Relaxed structures from a DFT study of interstitial H near the interface of orthorhombic Hf0.5Zr0.5O2(100) on amorphous SiO2

They can include metastable forms and reference structures, such as a clean host or a free molecule. Learned potentials proposed many of the starting structures, and made any amorphous part.

A periodic cell (HHf25O174Si37Zr25, net moment 1 μB), relaxed in HSE06:
262
Lattice="11.3069 0 0 0.0483 11.343 0 0 0 25.8547" pbc="T T T"
O 9.725 7.959 0.039
O 2.952 5.955 0.149
O 11.219 10.213 0.061
O 6.753 1.035 0.174
O 4.977 7.624 0.246
O 7.289 8.81 0.229
O 9.315 1.883 0.307
O 4.938 4.119 0.349
O 0.391 6.764 0.333
O 2.457 10.912 0.364
Zr 2.388 1.795 0.974
Zr 9.124 4.118 0.97
Hf 1.129 4.966 1.011
Hf 3.571 9.334 1.105
Zr 11.312 8.567 1.236
Zr 6.85 10.64 1.281
Hf 10.453 0.574 1.447
Zr 4.621 5.935 1.428
Hf 8.238 7.395 1.407
Hf 5.937 2.66 1.516
O 8.829 10.689 1.737
O 4.234 1.583 1.767
O 10.919 3.719 1.874
O 6.599 6.226 1.883
O 1.889 8.444 1.904
O 5.298 10.051 2.401
O 0.915 1.077 2.46
O 7.676 3.314 2.501
O 2.015 3.364 2.458
O 3.068 5.567 2.623
O 8.877 5.602 2.601
O 9.898 7.922 2.582
O 6.598 0.888 2.689
O 4.179 7.821 2.659
O 11.049 10.211 2.706
O 5.216 4.224 2.874
O 0.671 6.178 2.954
O 7.479 8.715 2.951
O 3.008 10.73 3.004
O 9.782 1.611 3.109
Zr 4.656 0.561 3.614
Zr 0.234 2.829 3.636
Zr 2.396 7.324 3.646
Zr 7.058 5.13 3.663
Zr 9.276 9.699 3.729
Hf 3.403 4.06 4.019
Hf 10.286 6.302 4.04
Hf 5.652 8.606 3.979
Hf 1.285 10.874 3.983
Hf 7.938 1.809 4.054
O 3.463 1.992 4.484
O 10.332 4.242 4.537
O 5.839 6.547 4.486
O 1.25 8.791 4.512
O 8.128 11.098 4.566
O 0.508 1.274 5.036
O 5.076 10.347 5.046
O 7.279 3.572 5.077
O 2.764 5.807 5.112
O 9.567 8.095 5.069
O 1.659 3.56 5.234
O 8.466 5.828 5.232
O 6.203 1.287 5.336
O 3.942 8.081 5.258
O 10.72 10.37 5.284
O 4.694 4.259 5.68
O 0.194 6.538 5.72
O 6.968 8.819 5.667
O 2.474 11.086 5.724
O 9.176 2.035 5.762
Zr 2.305 1.797 6.281
Zr 9.101 4.085 6.31
Zr 4.574 6.344 6.279
Zr 0.072 8.635 6.282
Zr 6.854 10.879 6.295
Hf 10.364 0.626 6.613
Hf 8.118 7.43 6.603
Hf 3.655 9.686 6.613
Hf 5.851 2.882 6.667
Hf 1.357 5.136 6.663
O 6.419 6.244 7.116
O 1.922 8.574 7.136
O 4.132 1.754 7.194
O 10.937 4.001 7.183
O 8.673 10.847 7.197
O 0.816 1.139 7.599
O 9.891 7.962 7.649
O 7.619 3.442 7.726
O 3.141 5.669 7.683
O 5.406 10.242 7.666
O 8.766 5.699 7.848
O 11.03 10.222 7.834
O 1.98 3.404 7.941
O 4.271 7.987 7.864
O 6.516 1.171 7.984
O 0.757 6.284 8.342
O 7.517 8.582 8.323
O 9.768 1.773 8.424
O 5.236 3.979 8.408
O 3.069 10.835 8.372
Zr 6.935 5.229 8.915
Zr 2.499 7.442 8.876
Zr 9.221 9.746 8.892
Zr 4.739 0.647 8.965
Zr 0.173 2.888 8.951
Hf 1.22 10.833 9.148
Hf 10.21 6.427 9.184
Hf 5.7 8.718 9.291
Hf 7.929 1.936 9.354
Hf 3.419 4.045 9.351
O 5.705 6.624 9.686
O 1.217 8.781 9.656
O 10.319 4.368 9.833
O 3.538 1.98 9.998
O 8.306 11.292 9.983
O 0.64 1.226 10.106
O 9.604 8.166 10.234
O 2.733 5.837 10.25
O 5.165 10.48 10.253
O 7.302 3.719 10.412
O 8.415 5.984 10.402
O 10.717 10.39 10.366
O 3.893 8.213 10.544
O 6.197 1.467 10.636
O 1.608 3.553 10.631
O 7.026 8.976 10.938
O 4.665 4.321 11.044
O 11.319 6.57 11.011
O 9.16 2.228 11.144
O 2.271 10.861 11.119
Zr 4.455 6.418 11.442
Zr 0.128 8.679 11.445
Zr 2.173 1.563 11.516
Zr 9.041 4.292 11.495
Hf 9.977 0.425 11.666
Zr 6.736 10.98 11.687
Hf 8.232 7.574 11.831
Hf 1.228 5.276 11.851
Hf 5.903 3.062 12.111
O 6.383 6.399 12.151
O 1.817 8.261 12.288
Hf 3.351 9.518 12.309
O 10.86 4.005 12.52
O 0.265 1.498 12.602
O 8.449 11.145 12.6
O 3.001 5.832 12.826
O 9.888 8.202 12.88
O 10.957 10.348 12.943
O 3.457 1.008 12.973
O 8.777 5.824 12.989
O 6.071 1.287 13.14
O 5.16 10.414 13.086
O 7.447 3.833 13.229
O 4.616 7.761 13.173
O 1.884 3.287 13.278
Si 0.273 2.881 13.414
O 7.287 8.31 13.522
O 4.523 3.434 13.57
Si 6.106 7.263 13.563
Si 4.779 0.525 13.785
O 0.798 5.864 13.77
Si 10.329 9.296 14.018
Si 7.809 5.179 14.142
O 2.706 9.875 14.175
Si 2.273 6.139 14.317
Si 3.158 3.523 14.385
O 6.487 6.049 14.61
O 0.301 8.743 14.816
O 11.026 2.679 14.868
O 9.2 9.608 15.133
O 2.89 4.905 15.168
O 2.526 7.457 15.19
Si 1.871 8.944 15.175
O 4.747 0.681 15.413
O 2.859 2.371 15.486
O 8.685 5.002 15.485
O 0.346 0.3 15.991
Si 11.049 1.774 16.203
Si 4.094 1.837 16.375
O 5.057 3.148 16.543
O 9.512 7.361 16.457
O 9.498 1.587 16.612
Si 9.213 8.949 16.628
Si 9.398 5.776 16.728
O 1.783 9.559 16.692
O 10.79 5.019 17.064
Si 0.546 10.495 17.148
O 0.531 2.642 17.314
O 7.484 3.067 17.352
O 7.792 9.153 17.433
O 10.452 9.684 17.392
Si 6.023 3.582 17.762
O 3.667 1.404 17.885
Si 8.694 2.169 17.88
Si 11.075 3.817 18.126
O 6.077 5.16 18.147
O 8.613 5.574 18.108
O 0.856 11.32 18.509
O 8.096 0.938 18.719
O 9.73 3.102 18.715
Si 7.08 8.916 18.898
Si 7.318 5.811 19.002
O 5.534 2.763 19.063
O 5.467 9.063 19.19
O 0.655 4.326 19.347
O 7.303 7.38 19.297
Si 4.239 1.848 19.355
O 1.292 6.88 19.702
O 7.796 9.949 19.914
Si 8.46 0.047 20.009
Si 0.323 10.922 19.982
O 4.704 0.537 20.148
O 0.569 9.348 20.061
O 10.079 11.214 20.125
O 3.284 2.646 20.413
O 7.442 5.055 20.417
Si 1.162 5.42 20.388
O 3.093 8.706 20.422
Si 1.558 8.216 20.579
Si 4.697 8.79 20.613
O 2.627 5.072 20.938
O 1.008 0.398 21.145
O 8.001 0.855 21.304
O 5.067 4.335 21.265
O 5.209 7.443 21.357
Si 3.552 3.882 21.459
Si 4.689 0.162 21.727
Si 6.582 4.602 21.699
O 0.197 5.515 21.688
O 5.061 9.936 21.702
O 1.071 7.935 22.101
O 7.229 3.245 22.259
O 3.268 0.422 22.391
Si 7.25 1.65 22.451
Si 1.692 0.621 22.574
O 5.755 1.05 22.555
O 6.515 5.757 22.838
Si 0.477 6.617 22.852
Si 5.486 7.014 22.894
O 3.336 3.648 23.06
O 1.363 2.095 23.163
O 4.127 6.644 23.666
O 10.432 6.75 23.716
O 1.235 10.885 23.681
O 8.091 1.419 23.813
O 6.176 8.213 23.75
O 1.653 6.222 23.868
Si 2.452 2.82 24.154
Si 2.871 6.932 24.686
O 3.292 1.735 24.98
H 4.982 4.109 25.245
O 2.714 8.453 25.191
Si 7.929 1.902 25.322
Si 10.226 6.423 25.306
Si 5.891 8.655 25.261
Si 1.139 11.061 25.269
O 1.846 3.559 25.519
O 10.698 4.788 25.575
O 7.448 3.399 25.701
O 5.227 10.079 25.652
O 0.583 1.182 25.785
O 8.663 5.887 25.843

A periodic cell (Hf50O348Si74Zr50), relaxed in HSE06:
522
Lattice="11.3553 11.343 0 -11.2586 11.343 0 0 0 25.8547" pbc="T T T"
O -1.612 7.979 0.024
O -1.564 19.322 0.024
O -0.1 10.249 0.059
O -0.052 21.592 0.059
O 2.887 5.997 0.164
O -6.346 7.645 0.242
O 4.96 7.645 0.242
O -4.511 12.405 0.184
O 6.796 12.405 0.184
O 2.935 17.34 0.164
O 0.353 6.78 0.323
O -4.034 8.845 0.261
O 7.273 8.845 0.261
O -1.942 13.228 0.287
O 9.365 13.228 0.287
O 0.401 18.123 0.323
O -8.851 10.92 0.381
O 2.456 10.92 0.381
O -6.353 15.478 0.413
O 4.954 15.478 0.413
Zr -2.188 4.122 0.96
Hf 1.1 4.972 0.962
Zr -8.844 13.173 0.963
Zr 2.463 13.173 0.963
Zr -2.139 15.465 0.96
Hf 1.148 16.315 0.962
Hf -7.744 9.293 1.065
Hf 3.563 9.292 1.065
Zr -0.01 8.588 1.211
Zr 0.039 19.932 1.211
Zr 4.651 5.838 1.307
Zr -4.47 10.687 1.29
Zr 6.837 10.687 1.29
Zr 4.7 17.181 1.307
Hf -3.077 7.395 1.409
Hf -0.795 11.944 1.444
Hf 10.512 11.944 1.444
Hf -5.342 14.125 1.371
Hf 5.965 14.125 1.371
Hf -3.028 18.738 1.409
O -2.513 10.748 1.757
O 8.793 10.748 1.757
O -7.015 12.96 1.791
O 4.292 12.96 1.791
O -0.393 3.711 1.851
O -4.714 6.205 1.879
O 1.863 8.459 1.893
O -0.345 15.054 1.851
O -4.665 17.548 1.879
O 1.911 19.802 1.893
O 2.018 3.406 2.448
O -5.987 10.091 2.411
O 5.32 10.091 2.411
O -3.569 14.67 2.438
O 2.066 14.749 2.448
O 7.738 14.67 2.438
O 0.932 1.091 2.464
O 0.98 12.434 2.464
O -2.417 5.611 2.594
O -1.401 7.93 2.569
O -2.369 16.955 2.594
O -1.352 19.274 2.569
O 3.203 5.587 2.661
O -7.151 7.919 2.667
O 4.156 7.919 2.667
O -0.277 10.231 2.697
O 3.251 16.93 2.661
O -0.228 21.574 2.697
O -4.783 12.367 2.754
O 6.524 12.367 2.754
O 0.707 6.155 2.938
O 0.756 17.498 2.938
O -3.818 8.698 2.961
O 7.489 8.698 2.961
O -8.29 10.749 3.034
O 3.016 10.749 3.034
O -5.963 15.395 3.005
O 5.343 15.395 3.005
O -1.512 1.631 3.108
O -1.464 12.975 3.108
Zr 0.258 2.85 3.623
Zr 2.424 7.329 3.623
Zr -6.666 11.854 3.621
Zr 4.641 11.854 3.621
Zr 0.306 14.193 3.623
Zr 2.472 18.672 3.623
Zr -4.246 5.12 3.659
Zr -2.038 9.697 3.73
Zr 9.269 9.697 3.73
Zr -4.198 16.463 3.659
Hf 3.432 4.082 4.023
Hf -0.998 6.302 4.023
Hf -5.654 8.595 3.968
Hf 5.653 8.595 3.968
Hf -10.048 10.884 3.989
Hf 1.259 10.884 3.989
Hf -3.306 13.159 4.027
Hf 8.001 13.159 4.027
Hf 3.48 15.425 4.023
Hf -0.95 17.646 4.023
O -0.954 4.25 4.528
O -5.466 6.542 4.479
O 5.841 6.542 4.479
O 1.264 8.801 4.509
O -3.194 11.11 4.535
O 8.113 11.11 4.535
O -7.74 13.34 4.47
O 3.567 13.34 4.47
O -0.905 15.593 4.528
O 1.312 20.144 4.509
O 0.518 1.287 5.03
O -6.233 10.35 5.031
O 5.074 10.35 5.031
O 0.566 12.63 5.03
O 2.762 5.821 5.122
O -1.727 8.098 5.059
O -3.952 14.908 5.062
O 7.355 14.908 5.062
O 2.811 17.164 5.122
O -1.679 19.441 5.059
O 1.689 3.554 5.236
O -2.825 5.829 5.226
O 1.737 14.897 5.236
O -2.777 17.172 5.226
O -7.348 8.084 5.27
O 3.959 8.084 5.27
O -0.582 10.381 5.277
O -5.052 12.642 5.349
O 6.255 12.642 5.349
O -0.533 21.724 5.277
O 0.198 6.542 5.715
O -4.328 8.832 5.666
O 6.979 8.832 5.666
O -8.82 11.1 5.714
O 2.487 11.1 5.714
O -6.561 15.616 5.713
O 4.745 15.616 5.713
O 0.246 17.885 5.715
O -2.075 13.379 5.755
O 9.232 13.379 5.755
Zr -2.193 4.088 6.303
Zr 4.58 6.35 6.286
Zr 0.082 8.636 6.274
Zr -4.445 10.893 6.291
Zr 6.862 10.893 6.291
Zr -8.945 13.148 6.287
Zr 2.362 13.148 6.287
Zr -2.145 15.431 6.303
Zr 4.629 17.693 6.286
Zr 0.131 19.979 6.274
Hf -3.18 7.435 6.594
Hf -7.651 9.687 6.615
Hf 3.656 9.687 6.615
Hf -0.888 11.983 6.613
Hf 10.419 11.983 6.613
Hf -3.132 18.778 6.594
Hf 1.369 5.143 6.66
Hf -5.396 14.23 6.667
Hf 5.911 14.23 6.667
Hf 1.418 16.486 6.66
O -4.877 6.255 7.115
O 1.927 8.582 7.137
O -4.828 17.598 7.115
O 1.975 19.925 7.137
O -0.358 4 7.175
O -2.626 10.856 7.183
O 8.681 10.856 7.183
O -7.121 13.107 7.194
O 4.186 13.107 7.194
O -0.309 15.343 7.175
O 0.83 1.146 7.593
O -1.409 7.969 7.641
O 0.878 12.489 7.593
O -1.361 19.313 7.641
O 3.149 5.675 7.691
O -5.897 10.25 7.653
O 5.41 10.25 7.653
O -3.629 14.792 7.72
O 7.678 14.792 7.72
O 3.198 17.018 7.691
O -2.53 5.704 7.844
O -0.27 10.23 7.829
O -2.482 17.047 7.844
O -0.221 21.573 7.829
O 1.991 3.409 7.94
O -7.033 7.997 7.871
O 4.274 7.997 7.871
O 2.039 14.752 7.94
O -4.735 12.519 7.988
O 6.572 12.519 7.988
O 0.763 6.289 8.337
O -3.781 8.591 8.319
O 7.526 8.591 8.319
O 0.812 17.632 8.337
O -1.528 1.777 8.42
O -8.232 10.841 8.369
O 3.075 10.841 8.369
O -1.48 13.12 8.42
O -6.009 15.324 8.418
O 5.298 15.324 8.418
Zr -4.362 5.235 8.913
Zr 2.506 7.447 8.881
Zr -2.078 9.752 8.886
Zr 9.229 9.752 8.886
Zr -4.314 16.578 8.913
Zr 2.554 18.79 8.881
Zr 0.183 2.897 8.95
Zr -6.512 11.997 8.963
Zr 4.795 11.997 8.963
Zr 0.231 14.24 8.95
Hf -10.08 10.837 9.147
Hf 1.227 10.836 9.147
Hf -1.091 6.434 9.18
Hf -1.042 17.777 9.18
Hf -5.597 8.722 9.288
Hf 5.71 8.722 9.288
Hf 3.43 4.052 9.351
Hf -3.32 13.286 9.353
Hf 7.986 13.286 9.353
Hf 3.478 15.396 9.351
O -5.594 6.63 9.685
O 5.713 6.63 9.685
O 1.222 8.786 9.656
O 1.27 20.129 9.655
O -0.982 4.374 9.828
O -0.933 15.717 9.828
O -2.992 11.298 9.977
O 8.315 11.298 9.977
O -7.712 13.329 9.997
O 3.595 13.329 9.997
O 0.65 1.232 10.099
O 0.698 12.575 10.099
O -1.697 8.174 10.229
O -6.13 10.486 10.243
O 5.177 10.486 10.243
O -1.648 19.517 10.229
O 2.739 5.844 10.253
O 2.788 17.187 10.253
O -2.884 5.991 10.399
O -0.582 10.396 10.363
O -3.947 15.068 10.41
O 7.36 15.068 10.41
O -2.836 17.334 10.399
O -0.534 21.739 10.363
O -7.406 8.22 10.546
O 3.901 8.22 10.547
O 1.615 3.559 10.627
O -5.053 12.816 10.635
O 6.254 12.816 10.635
O 1.663 14.903 10.627
O -4.274 8.982 10.937
O 7.033 8.982 10.937
O 0.017 6.575 11.009
O -6.587 15.671 11.046
O 4.72 15.671 11.046
O 0.066 17.918 11.008
O -2.138 2.234 11.14
O -9.029 10.865 11.117
O 2.278 10.865 11.117
O -2.089 13.577 11.14
Zr 4.462 6.425 11.444
Zr 0.132 8.685 11.445
Zr 4.511 17.768 11.444
Zr 0.181 20.028 11.445
Zr -2.258 4.298 11.493
Zr -9.078 12.911 11.512
Zr 2.229 12.911 11.512
Zr -2.21 15.641 11.493
Zr -4.564 10.986 11.684
Zr 6.743 10.986 11.684
Hf -1.275 11.773 11.664
Hf 10.032 11.773 11.664
Hf -3.068 7.58 11.83
Hf -3.02 18.923 11.83
Hf 1.235 5.283 11.85
Hf 1.284 16.626 11.85
Hf -5.349 14.411 12.109
Hf 5.958 14.411 12.109
O -4.917 6.407 12.15
O 6.39 6.407 12.15
O 1.821 8.265 12.288
Hf -7.953 9.523 12.313
Hf 3.354 9.523 12.313
O 1.869 19.608 12.288
O -0.439 4.01 12.516
O -0.391 15.353 12.516
O 0.273 1.503 12.596
O -2.852 11.151 12.596
O 8.455 11.15 12.596
O 0.322 12.846 12.596
O 3.008 5.84 12.826
O 3.056 17.183 12.826
O -1.413 8.208 12.879
O -0.346 10.353 12.942
O -1.365 19.551 12.879
O -0.297 21.696 12.942
O -2.523 5.83 12.987
O -7.795 12.356 12.97
O 3.512 12.356 12.97
O -2.475 17.173 12.987
O -6.141 10.419 13.081
O 5.166 10.419 13.081
O -5.18 12.635 13.136
O 6.127 12.635 13.136
O -6.684 7.767 13.175
O 4.623 7.767 13.175
O -3.804 15.182 13.226
O 7.503 15.182 13.226
O 1.892 3.294 13.272
O 1.941 14.637 13.272
Si 0.281 2.885 13.409
Si 0.33 14.228 13.409
O -4.013 8.317 13.521
O 7.294 8.317 13.521
Si -5.194 7.27 13.563
Si 6.113 7.27 13.563
O -6.728 14.782 13.568
O 4.579 14.782 13.568
O 0.805 5.869 13.769
Si -6.472 11.873 13.781
Si 4.835 11.873 13.781
O 0.853 17.212 13.769
Si -0.973 9.301 14.019
Si -0.925 20.644 14.019
Si -3.491 5.184 14.141
Si -3.443 16.527 14.141
O -8.596 9.878 14.178
O 2.711 9.879 14.178
Si 2.279 6.144 14.318
Si 2.327 17.488 14.317
Si 3.165 3.528 14.381
Si 3.213 14.871 14.381
O -4.814 6.055 14.608
O -4.766 17.398 14.608
O 0.306 8.747 14.816
O 0.355 20.09 14.816
O -0.272 2.681 14.863
O -0.223 14.024 14.863
O -2.103 9.61 15.133
O 9.204 9.61 15.133
O 2.896 4.909 15.166
O 2.53 7.461 15.192
Si 1.875 8.948 15.179
O 2.945 16.252 15.166
O 2.578 18.804 15.192
Si 1.923 20.291 15.179
O -6.504 12.028 15.408
O 4.803 12.028 15.408
O -2.618 5.007 15.484
O -8.395 13.717 15.479
O 2.912 13.717 15.479
O -2.57 16.35 15.484
O -10.906 11.645 15.99
O 0.401 11.645 15.99
Si -0.251 1.776 16.198
Si -0.203 13.119 16.198
Si -7.16 13.184 16.369
Si 4.147 13.184 16.369
O -1.792 7.364 16.459
O -6.2 14.497 16.541
O 5.107 14.497 16.541
O -1.743 18.707 16.459
Si -2.092 8.953 16.63
O -1.755 12.933 16.6
O 9.552 12.933 16.6
Si -2.044 20.296 16.63
Si -1.907 5.779 16.73
O 1.785 9.563 16.696
Si -1.858 17.122 16.73
O 1.833 20.906 16.696
O -0.514 5.021 17.059
O -0.466 16.364 17.059
Si 0.548 10.5 17.152
Si 0.596 21.843 17.152
O 0.536 2.645 17.308
O 0.584 13.988 17.308
O -3.77 14.41 17.34
O 7.537 14.411 17.34
O -3.515 9.154 17.432
O 7.792 9.154 17.432
O -0.853 9.688 17.392
O -0.805 21.031 17.392
Si -5.229 14.922 17.76
Si 6.078 14.922 17.76
O -7.591 12.746 17.874
O 3.716 12.747 17.874
Si -2.561 13.511 17.869
Si 8.746 13.511 17.869
Si -0.23 3.818 18.121
O -2.691 5.574 18.11
Si -0.182 15.161 18.121
O -2.642 16.917 18.11
O -5.175 16.498 18.154
O 6.132 16.498 18.154
O -10.453 11.329 18.512
O 0.854 11.329 18.512
O -1.574 3.099 18.707
O -3.158 12.277 18.702
O 8.148 12.277 18.702
O -1.526 14.442 18.707
Si -4.228 8.916 18.898
Si 7.079 8.916 18.898
Si -3.984 5.81 19.009
Si -3.935 17.153 19.009
O -5.713 14.09 19.054
O 5.594 14.09 19.054
O -5.84 9.06 19.191
O 5.467 9.06 19.191
O 0.656 4.329 19.341
O -4.001 7.38 19.296
O 7.306 7.38 19.296
Si -7.019 13.19 19.344
Si 4.288 13.19 19.344
O 0.704 15.672 19.341
O 1.283 6.889 19.695
O 1.331 18.232 19.695
O -3.513 9.952 19.911
O 7.794 9.952 19.911
Si 0.321 10.934 19.985
Si -2.802 11.394 20
Si 8.505 11.394 20
Si 0.37 22.277 19.985
O 0.573 9.36 20.061
O -1.232 11.218 20.124
O 10.075 11.219 20.124
O -6.568 11.875 20.139
O 4.739 11.875 20.139
O 0.621 20.703 20.062
O -3.855 5.061 20.426
Si 1.161 5.427 20.378
O -8.214 8.705 20.42
O 3.093 8.705 20.42
O -7.972 14 20.391
O 3.335 14 20.391
O -3.807 16.404 20.426
Si 1.209 16.77 20.379
Si 1.556 8.221 20.575
Si -6.611 8.79 20.615
Si 4.697 8.79 20.615
Si 1.605 19.564 20.575
O 2.628 5.084 20.922
O 2.677 16.427 20.922
O -10.262 11.755 21.154
O 1.044 11.755 21.153
O -6.186 15.689 21.238
O 5.121 15.689 21.238
O -3.268 12.212 21.286
O 8.039 12.212 21.286
Si 3.559 3.893 21.438
O -6.099 7.448 21.366
O 5.208 7.448 21.366
Si 3.607 15.236 21.438
O 0.19 5.519 21.675
O -6.247 9.939 21.701
O 5.06 9.939 21.701
Si -6.577 11.507 21.719
Si 4.73 11.507 21.719
Si -4.679 15.952 21.704
Si 6.628 15.952 21.704
O 0.238 16.862 21.675
O 1.065 7.939 22.096
O 1.113 19.282 22.096
O -4.031 14.592 22.262
O 7.276 14.592 22.262
O -7.996 11.763 22.385
O 3.311 11.763 22.385
Si -4.019 12.999 22.44
Si 7.287 12.999 22.44
O -5.513 12.398 22.542
O 5.794 12.398 22.542
Si -9.569 11.977 22.579
Si 1.738 11.977 22.578
O -4.799 5.764 22.84
Si 0.46 6.621 22.839
O -4.75 17.107 22.84
Si 0.508 17.964 22.839
Si -5.828 7.017 22.905
Si 5.479 7.017 22.905
O 3.342 3.653 23.03
O 3.39 14.996 23.03
O 1.377 2.108 23.171
O 1.426 13.451 23.171
O 4.106 6.673 23.666
O -0.895 6.765 23.699
O -10.071 10.902 23.691
O 1.235 10.902 23.691
O 4.155 18.016 23.666
O -0.847 18.108 23.699
O -5.123 8.212 23.763
O 6.184 8.212 23.763
O -3.179 12.741 23.801
O 8.128 12.741 23.801
O 1.629 6.222 23.862
O 1.677 17.565 23.862
Si 2.488 2.836 24.143
Si 2.537 14.179 24.143
Si 2.843 6.939 24.675
Si 2.892 18.282 24.675
O -7.962 13.074 24.98
O 3.345 13.074 24.98
O 2.686 8.465 25.175
O 2.734 19.808 25.175
Si -1.105 6.44 25.288
Si -5.415 8.672 25.266
Si 5.892 8.672 25.266
Si -10.16 11.087 25.277
Si 1.146 11.087 25.277
Si -3.324 13.245 25.302
Si 7.983 13.245 25.302
Si -1.057 17.784 25.288
O 1.862 3.571 25.502
O -0.618 4.798 25.546
O 1.91 14.914 25.502
O -0.569 16.141 25.546
O -6.085 10.096 25.65
O 5.222 10.096 25.65
O -3.81 14.745 25.662
O 7.497 14.745 25.662
O 0.593 1.208 25.797
O -2.654 5.894 25.837
O 0.641 12.551 25.797
O -2.606 17.237 25.837
